Relaxed point defects in Zn2Ti3O8 (P63mc)

Each is one defect in a periodic cell, named by the atoms that it adds and removes. Nearby atoms may have rearranged, and its site needn't be the most stable one. Unless it was free, the lattice is the bulk crystal's, which may come from another functional.

Y in place of one Ti atom (O48Ti17YZn12, charge -1), loosely relaxed in r2SCAN:
78
Lattice="-8.8744 -5.1236 0 0 -10.2472 0 -5.9162 0 9.3368" pbc="T T T"
Zn -2.907 -1.738 0.026
O -7.248 -12.915 0.511
O -8.869 -10.092 0.504
O -2.957 -10.081 0.466
O -7.533 -7.783 0.499
O -4.283 -7.766 0.517
O -1.631 -7.781 0.484
O -5.908 -4.953 0.475
O -4.582 -2.651 0.46
O -1.285 -2.679 0.49
O -5.907 -10.255 0.607
O -8.861 -5.141 0.612
O -2.937 -5.141 0.613
Ti -5.904 -11.924 1.619
Ti -7.35 -9.427 1.619
Ti -4.463 -9.417 1.624
Ti -1.433 -9.426 1.612
Ti -8.848 -6.803 1.639
Ti -2.957 -6.802 1.637
Ti -7.419 -4.294 1.626
Ti -4.384 -4.296 1.599
Ti -1.493 -4.313 1.645
O -8.868 -13.725 2.548
O -4.46 -11.091 2.547
O -10.307 -5.967 2.546
O -2.948 -3.461 2.539
O -10.391 -11.09 2.584
O -7.334 -11.095 2.552
O -5.908 -8.604 2.564
O -7.417 -5.966 2.562
O -4.388 -5.947 2.556
O -5.893 -3.43 2.648
O -8.864 -8.551 2.666
O -2.951 -8.556 2.653
Zn -8.851 -11.97 3.635
Zn -5.904 -6.84 3.634
Zn -2.949 -1.709 3.631
Zn -8.909 -8.543 4.679
Zn -2.973 -8.506 4.669
Zn -5.865 -3.443 4.655
O -10.126 -12.856 5.072
O -8.722 -10.419 5.082
O -10.528 -7.562 5.124
O -7.267 -7.612 5.142
O -4.628 -7.593 5.124
O -11.829 -5.268 5.139
O -5.983 -5.317 5.122
O -7.495 -2.501 5.124
O -4.301 -2.403 5.117
O -5.889 -10.222 5.262
O -12.011 -10.142 5.297
O -8.879 -5.16 5.259
Ti -8.814 -3.493 6.248
Ti -7.312 -11.1 6.258
Ti -5.925 -8.574 6.283
Ti -11.899 -8.54 6.317
Ti -7.466 -6.002 6.282
Ti -10.338 -5.936 6.284
Ti -4.479 -5.904 6.327
Ti -4.459 -0.793 6.28
Y -10.377 -11.101 6.438
O -13.387 -14.518 7.243
O -7.371 -9.437 7.218
O -8.916 -6.766 7.243
O -10.3 -4.258 7.213
O -7.414 -4.349 7.221
O -5.857 -1.651 7.221
O -12.144 -11.959 7.337
O -13.357 -9.36 7.257
O -10.501 -9.131 7.332
O -6.011 -6.851 7.336
O -11.86 -6.736 7.334
O -8.647 -12.083 7.388
Zn -11.856 -13.699 8.278
Zn -8.859 -8.502 8.281
Zn -5.967 -3.386 8.285
Zn -11.825 -6.844 9.313
Zn -5.905 -6.844 9.316

Y in place of one Ti atom (O48Ti17YZn12, charge +1), loosely relaxed in r2SCAN:
78
Lattice="-8.8744 -5.1236 0 0 -10.2472 0 -5.9162 0 9.3368" pbc="T T T"
Zn -8.798 -11.975 0.011
Zn -5.888 -6.901 0.014
O -7.166 -12.945 0.422
O -2.892 -10.059 0.456
O -7.544 -7.804 0.509
O -4.226 -7.796 0.482
O -5.851 -5.023 0.527
O -4.536 -2.717 0.451
O -1.337 -2.666 0.517
O -5.875 -10.234 0.589
O -8.876 -10.113 0.567
O -1.557 -7.749 0.578
O -8.85 -5.171 0.617
O -2.895 -5.168 0.678
Ti -5.813 -11.922 1.535
Ti -7.33 -9.437 1.622
Ti -4.448 -9.403 1.629
Ti -7.384 -4.334 1.575
Ti -1.478 -4.261 1.609
Ti -1.417 -9.486 1.667
Ti -8.813 -6.814 1.663
Ti -2.891 -6.82 1.664
Ti -4.364 -4.33 1.713
O -8.8 -13.775 2.53
O -7.253 -11.126 2.498
O -4.409 -11.102 2.499
O -5.877 -8.602 2.575
O -10.28 -5.985 2.605
O -7.399 -5.978 2.567
O -4.361 -6.007 2.604
O -2.929 -3.467 2.601
O -5.875 -3.431 2.64
O -10.39 -11.086 2.743
O -2.942 -8.585 2.672
O -8.842 -8.544 2.676
Zn -8.561 -12.123 3.519
Zn -2.974 -1.725 3.645
Zn -5.898 -6.829 3.653
Zn -5.927 -3.402 4.634
Zn -3.014 -8.693 4.67
Zn -8.767 -8.417 4.667
O -10.143 -13.013 4.978
O -8.585 -10.332 4.967
O -3.604 -4.751 5.038
Y -10.626 -10.937 5.071
O -7.138 -7.56 5.157
O -11.808 -5.41 5.153
O -6.084 -5.259 5.188
O -7.534 -2.48 5.165
O -4.396 -2.342 5.177
O -5.862 -10.162 5.328
O -10.516 -7.791 5.29
O -4.434 -7.49 5.281
O -8.912 -5.215 5.335
Ti -7.442 -11.055 6.322
Ti -12.076 -8.498 6.29
Ti -5.908 -8.541 6.321
Ti -10.341 -5.998 6.319
Ti -4.593 -5.79 6.29
Ti -8.935 -3.394 6.319
Ti -7.509 -5.926 6.393
Ti -4.533 -0.768 6.381
O -11.626 -11.22 7.119
O -10.886 -9.936 7.118
O -7.366 -9.361 7.245
O -10.356 -4.315 7.234
O -13.305 -14.455 7.272
O -8.78 -12.004 7.298
O -13.421 -9.331 7.336
O -8.922 -6.864 7.287
O -7.502 -4.308 7.301
O -5.932 -1.587 7.287
O -11.885 -6.824 7.373
O -5.944 -6.791 7.377
Zn -6.026 -3.333 8.308
Zn -11.767 -13.831 8.374
Zn -8.711 -8.488 8.408
Zn -8.872 -11.937 9.257
